Relaxed structures: I4/mmm Ba2SnO4(001) on F-43m InP(100)

2 cells of Ba2SnO4(001) on 2 of InP(100), with [110] along [001]; the film is strained by +0.4% and +0.4% in the plane and −0.1% along its normal. The learned potential PET-MAD placed the film on the substrate, for up to three pairs of terminations. DFT then relaxed up to 6 Å on each side of the interface, with the rest of the substrate held and the rest of the film rigid, and the same atoms of each slab alone.

The strained slab of I4/mmm Ba2SnO4(001) alone (12 Ba, 24 O and 6 Sn atoms), relaxed in r2SCAN+rVV10:
42
Lattice="4.162 4.162 0 -4.162 4.162 0 0 0 30.72" pbc="T T F"
O 0.002 0.033 6.699
O 0.002 4.195 6.699
Ba -2.079 2.114 6.818
Ba 2.083 2.114 6.818
Sn 0.002 0.033 8.734
O 0.002 2.114 8.738
O -2.079 4.195 8.738
Sn 0.002 4.195 8.734
O 2.083 4.195 8.738
O 0.002 6.276 8.738
Ba -2.079 2.114 10.679
Ba 2.083 2.114 10.679
O 0.002 0.033 10.8
O 0.002 4.195 10.8
O -2.079 2.114 13.293
O 2.083 2.114 13.293
Ba 0.003 0.032 13.421
Ba 0.003 4.194 13.421
Sn -2.077 2.113 15.362
O 0.004 2.113 15.363
Sn 2.085 2.113 15.362
O -2.075 4.194 15.361
O 2.087 4.194 15.361
O 0.004 6.275 15.363
Ba 0.004 0.032 17.302
Ba 0.003 4.194 17.302
O -2.079 2.114 17.43
O 2.083 2.114 17.43
O 0.003 0.038 19.917
O 0.003 4.2 19.917
Ba -2.082 2.113 20.044
Ba 2.08 2.113 20.044
Sn 0 0.034 21.981
O 0.002 2.116 21.978
O -2.08 4.195 21.978
Sn 0 4.196 21.981
O 2.082 4.195 21.978
O 0.002 6.277 21.978
Ba -2.078 2.114 23.913
Ba 2.084 2.113 23.913
O -0.001 0.036 24.016
O -0.001 4.198 24.016

The interface (12 Ba, 16 In, 24 O, 16 P and 6 Sn atoms), relaxed in r2SCAN+rVV10:
74
Lattice="4.162 4.162 0 -4.162 4.162 0 0 0 56" pbc="T T F"
P 0.004 6.188 6.538
In -1.606 6.25 8.361
In 1.603 6.253 8.371
P -2.086 4.17 9.772
P 2.081 4.167 9.769
In -0.003 0.025 11.267
In -0.002 4.137 11.263
P 0 2.081 12.732
P 0 6.243 12.732
In -2.081 2.081 14.203
In 2.081 2.081 14.203
P -2.081 4.162 15.675
P 2.081 4.162 15.675
In 0 0 17.146
In 0 4.162 17.146
P 0 2.081 18.618
P 0 6.243 18.618
In -2.081 2.081 20.089
In 2.081 2.081 20.089
P -2.081 4.162 21.561
P 2.081 4.162 21.561
In 0 0 23.032
In 0 4.162 23.032
P 0 2.081 24.504
P 0 6.243 24.504
In -2.05 2.082 25.994
In 2.054 2.082 25.98
P -2.069 4.174 27.463
P 2.094 4.152 27.464
In 0.017 4.592 28.913
In 0.017 7.89 28.915
P 0.449 2.089 30.354
O -0.129 2.092 31.972
Ba -1.92 4.14 32.032
Ba 2.241 4.209 32.032
O 0.314 6.257 32.106
O -1.953 6.256 33.95
O 0.163 4.139 34.077
O -3.999 4.211 34.079
Sn 0.175 6.256 34.073
O -1.875 2.094 34.212
Sn 0.169 2.094 34.171
Ba -1.909 4.192 36.018
Ba 2.253 4.158 36.018
O 0.09 6.255 36.121
O 0.263 2.095 36.216
O -1.909 4.175 38.655
O 2.253 4.175 38.655
Ba 0.173 2.094 38.782
Ba 0.173 6.256 38.782
O -1.905 2.094 40.722
O -3.988 4.175 40.724
Sn -1.907 4.175 40.723
O 0.174 4.175 40.724
Sn 2.255 4.175 40.723
O -1.905 6.256 40.722
Ba 0.174 2.094 42.664
Ba 0.174 6.256 42.664
O -1.909 4.175 42.791
O 2.253 4.175 42.791
O 0.173 2.099 45.278
O 0.173 6.261 45.278
Ba -1.912 4.174 45.406
Ba 2.25 4.174 45.406
O -1.91 2.095 47.34
Sn 0.17 2.095 47.342
O -3.99 4.177 47.339
O 0.172 4.177 47.339
O -1.91 6.257 47.34
Sn 0.17 6.258 47.342
Ba -1.908 4.175 49.274
Ba 2.254 4.175 49.274
O 0.169 2.098 49.377
O 0.169 6.26 49.377
